Relaxed crystal structures

HfAu2 (I4/mmm), relaxed in OFR2:
{"group": "I4/mmm", "cell": {"a": 3.532, "c": 8.653}, "sites": [["Hf", "2a", 0, 0, 0], ["Au", "4e", 0, 0, 0.3327]]}
